Relaxed structures: Fm-3m NbN(100) on I222 Ag2BaSnS4(001)

5 cells of NbN(100) on 1 of Ag2BaSnS4(001), with [031] along [100]; the film is strained by +2.7% and −1.7% in the plane and +0.1% along its normal. The learned potential PET-MAD placed the film on the substrate, for up to three pairs of terminations. DFT then relaxed up to 6 Å on each side of the interface, with the rest of the substrate held and the rest of the film rigid, and the same atoms of each slab alone.

The interface (12 Ag, 6 Ba, 30 N, 30 Nb, 24 S and 6 Sn atoms), relaxed in r2SCAN+rVV10:
108
Lattice="6.8451 0 0 0 7.1502 0 0 0 50.4" pbc="T T F"
S 4.918 1.414 6.782
S 1.908 5.763 6.781
Ag 6.836 0.015 6.851
Sn 3.416 0.009 8.028
Ba 0.001 3.582 8.291
S 2.076 1.412 9.497
S 4.763 5.752 9.486
Ag 6.844 0.006 9.808
Ag 3.42 3.58 10.618
S 5.463 2.164 10.844
S 1.377 4.994 10.846
Ba 3.423 0 12.202
Sn 0 3.575 12.202
S 1.39 2.184 13.581
S 5.455 4.966 13.581
Ag 3.423 3.575 13.725
Ag 0 0 14.723
S 4.813 1.391 14.868
S 2.032 5.759 14.868
Sn 3.423 0 16.247
Ba 0 3.575 16.247
S 2.032 1.391 17.625
S 4.813 5.759 17.625
Ag 0 0 17.77
Ag 3.423 3.575 18.768
S 5.455 2.184 18.912
S 1.39 4.966 18.912
Ba 3.423 0 20.291
Sn 0 3.575 20.291
S 1.39 2.184 21.67
S 5.455 4.966 21.67
Ag 3.423 3.575 21.815
Ag 0 0 22.812
S 4.813 1.391 22.957
S 2.032 5.759 22.957
Sn 3.423 0 24.336
Ba 0 3.575 24.336
S 2.038 1.403 25.708
S 4.8 5.738 25.707
Ag 0 7.14 25.886
Ag 3.423 3.573 26.794
S 5.467 2.147 27.009
S 1.373 4.987 27.023
Ba 3.42 0 28.307
Sn 6.838 3.563 28.425
S 1.458 2.168 29.744
S 5.37 4.979 29.72
Ag 3.421 3.568 29.758
N 4.778 6.568 32.111
N 2.058 0.689 32.21
N 6.082 2.221 32.178
N 0.708 5.059 32.221
N 3.389 3.59 32.293
Nb 6.839 0.081 32.446
Nb 1.287 2.746 32.378
Nb 5.47 4.516 32.373
Nb 4.126 1.432 32.45
Nb 2.771 5.738 32.47
Nb 1.917 0.903 34.442
Nb 6.3 2.119 34.399
Nb 0.562 5.082 34.41
Nb 4.714 6.333 34.407
N 4.103 1.471 34.492
Nb 3.439 3.792 34.465
N 1.416 3.051 34.568
N 5.486 4.207 34.572
N 2.586 5.86 34.556
N 6.745 7.125 34.553
N 6.13 2.102 36.63
N 4.826 6.389 36.626
N 2.073 0.699 36.658
N 3.399 3.541 36.684
N 0.694 4.986 36.678
Nb 4.135 1.34 36.796
Nb 1.336 2.817 36.786
Nb 5.49 4.208 36.823
Nb 2.781 5.699 36.769
Nb 0.03 7.124 36.787
N 6.759 0.329 38.892
Nb 1.968 1.044 38.892
N 4.021 1.759 38.892
Nb 6.075 2.474 38.892
N 1.283 3.189 38.892
Nb 3.337 3.904 38.892
N 5.39 4.62 38.892
Nb 0.599 5.335 38.892
N 2.652 6.05 38.892
Nb 4.706 6.765 38.892
N 1.968 1.038 41.054
N 6.075 2.468 41.054
N 3.337 3.898 41.054
N 0.599 5.328 41.054
N 4.706 6.758 41.054
Nb 6.76 0.325 41.238
Nb 4.022 1.754 41.238
Nb 1.284 3.185 41.238
Nb 5.391 4.615 41.238
Nb 2.653 6.045 41.238
Nb 1.978 1.045 43.158
Nb 6.085 2.475 43.158
Nb 3.347 3.905 43.158
Nb 0.609 5.335 43.158
Nb 4.716 6.765 43.158
N 6.771 0.329 43.432
N 4.033 1.758 43.432
N 1.295 3.189 43.432
N 5.402 4.619 43.432
N 2.664 6.049 43.432

The strained slab of Fm-3m NbN(100) alone (30 N and 30 Nb atoms), relaxed in r2SCAN+rVV10:
60
Lattice="6.8451 0 0 0 7.1502 0 0 0 25.6" pbc="T T F"
N 3.563 3.644 7.104
N 0.808 5.006 7.147
N 2.148 0.725 7.187
N 6.294 2.182 7.223
N 4.87 6.516 7.161
Nb 4.201 1.525 7.481
Nb 1.544 2.861 7.477
Nb 5.602 4.383 7.462
Nb 2.847 5.717 7.461
Nb 0.108 7.109 7.481
Nb 6.204 2.262 9.442
Nb 3.47 3.494 9.425
Nb 0.669 5.187 9.435
Nb 5.05 6.422 9.442
Nb 2.197 0.942 9.452
N 2.858 5.77 9.497
N 0.18 0.205 9.578
N 4.271 1.373 9.59
N 1.358 3.028 9.573
N 5.489 4.288 9.566
N 3.581 3.54 11.645
N 4.891 6.384 11.65
N 2.161 0.691 11.671
N 6.301 2.116 11.683
N 0.808 4.978 11.655
Nb 4.244 1.345 11.834
Nb 1.542 2.85 11.787
Nb 5.621 4.236 11.816
Nb 2.864 5.656 11.797
Nb 0.106 7.098 11.799
N 0.05 0.33 13.903
Nb 2.104 1.045 13.903
N 4.157 1.76 13.903
Nb 6.211 2.475 13.903
N 1.419 3.19 13.903
Nb 3.473 3.905 13.903
N 5.526 4.62 13.903
Nb 0.735 5.335 13.903
N 2.788 6.05 13.903
Nb 4.842 6.765 13.903
N 2.104 1.039 16.065
N 6.211 2.469 16.065
N 3.473 3.899 16.065
N 0.735 5.329 16.065
N 4.842 6.759 16.065
Nb 0.051 0.325 16.249
Nb 4.158 1.755 16.249
Nb 1.42 3.185 16.249
Nb 5.527 4.615 16.249
Nb 2.789 6.045 16.249
Nb 2.114 1.045 18.169
Nb 6.221 2.475 18.169
Nb 3.483 3.905 18.169
Nb 0.745 5.335 18.169
Nb 4.852 6.766 18.169
N 0.062 0.329 18.443
N 4.169 1.759 18.443
N 1.431 3.189 18.443
N 5.538 4.619 18.443
N 2.8 6.049 18.443
